Relaxed point defects in TiSnO4 (Pbcn)

Each is one defect in a periodic cell, named by the atoms that it adds and removes. Nearby atoms may have rearranged, and its site needn't be the most stable one. Unless it was free, the lattice is the bulk crystal's, which may come from another functional.

Sn in place of one O atom (O63Sn17Ti16, charge +5, atomic moments summing to 0.8 μB), loosely relaxed in r2SCAN:
96
Lattice="0 0 -9.8978 9.0888 0 -4.9489 0 -11.8141 0" pbc="T T T"
Ti 8.708 -11.188 -13.725
Sn 8.936 -7.773 -13.69
Sn 6.781 -2.121 -13.587
O 5.656 -9.575 -12.781
O 5.747 -3.697 -12.783
O 5.779 -6.491 -12.739
O 5.688 -0.644 -12.715
O 8.06 -11.095 -12.009
O 7.935 -8.091 -11.956
O 7.904 -5.254 -12.038
O 8.086 -2.181 -11.975
Sn 6.863 -9.692 -11.135
Ti 2.329 -6.652 -11.11
Ti 6.87 -6.619 -11.133
Sn 4.535 -3.879 -11.109
Ti 4.505 -0.843 -11.116
O 5.831 -8.084 -10.368
O 5.72 -11.199 -10.29
O 5.755 -5.284 -10.279
O 1.018 -2.176 -10.312
O 5.562 -2.224 -10.315
O 1.184 -5.324 -10.248
O 1.168 -11.015 -10.134
O 1.373 -8.28 -10.059
O 3.646 -9.629 -9.62
O 3.369 -6.509 -9.504
O 7.905 -6.498 -9.523
O 3.275 -3.674 -9.478
O 7.862 -3.686 -9.493
O 3.523 -0.563 -9.466
O 8 -0.625 -9.529
O 8.029 -9.58 -9.44
Ti 4.862 -11.109 -8.688
Ti 8.955 -11.031 -8.666
Sn 4.626 -7.907 -8.736
Ti 6.836 -5.077 -8.668
Sn 6.816 -2.084 -8.689
Sn 2.27 -2.011 -8.666
Sn 9.056 -7.907 -8.635
Ti 2.268 -5.083 -8.646
Sn 2.089 -9.968 -8.463
O 5.592 -9.559 -7.877
O 1.026 -0.513 -7.878
O 1.154 -6.516 -7.811
O 5.719 -6.5 -7.819
O 1.267 -3.658 -7.834
O 5.775 -3.683 -7.848
O 5.701 -0.626 -7.745
O 3.042 -8.357 -7.206
O 3.345 -11.021 -7.106
O 7.875 -5.274 -7.065
O 8.068 -11.14 -6.975
O 7.86 -8.089 -6.955
O 3.326 -5.344 -7.047
O 3.506 -2.159 -7.011
O 8.092 -2.218 -7.036
Sn 6.809 -9.699 -6.196
Ti 2.181 -6.688 -6.199
Ti 6.737 -6.641 -6.227
Sn 0.004 -3.855 -6.204
Sn 4.492 -3.87 -6.217
Ti 0.032 -0.813 -6.193
Ti 4.526 -0.824 -6.119
Sn 2.369 -9.809 -5.666
O 5.58 -11.121 -5.367
O 1.212 -8.163 -5.372
O 5.754 -8.094 -5.387
O 1.037 -2.189 -5.387
O 5.515 -2.202 -5.359
O 1.038 -11.213 -5.303
O 1.167 -5.325 -5.331
O 5.684 -5.266 -5.329
O 7.844 -6.409 -4.656
O 7.876 -0.69 -4.675
O 3.31 -6.584 -4.606
O 7.824 -3.678 -4.555
O 3.466 -0.544 -4.576
O 8.045 -9.555 -4.473
O 3.262 -3.703 -4.547
O 3.61 -9.557 -4.22
Sn 4.607 -7.871 -3.663
Ti 2.256 -5.139 -3.717
Ti 6.765 -5.073 -3.733
Sn 2.289 -2.041 -3.723
Ti 4.753 -11.058 -3.635
O 1.03 -9.581 -3.029
O 1.264 -3.697 -2.886
O 1.198 -6.545 -2.797
O 1.105 -0.584 -2.843
O 3.532 -11.241 -2.109
O 3.356 -5.315 -2.093
O 3.329 -8.085 -2.01
O 3.519 -2.213 -2.048
Sn 2.31 -9.78 -1.523
Ti 0.027 -0.876 -1.351
Sn 0.013 -3.901 -1.231
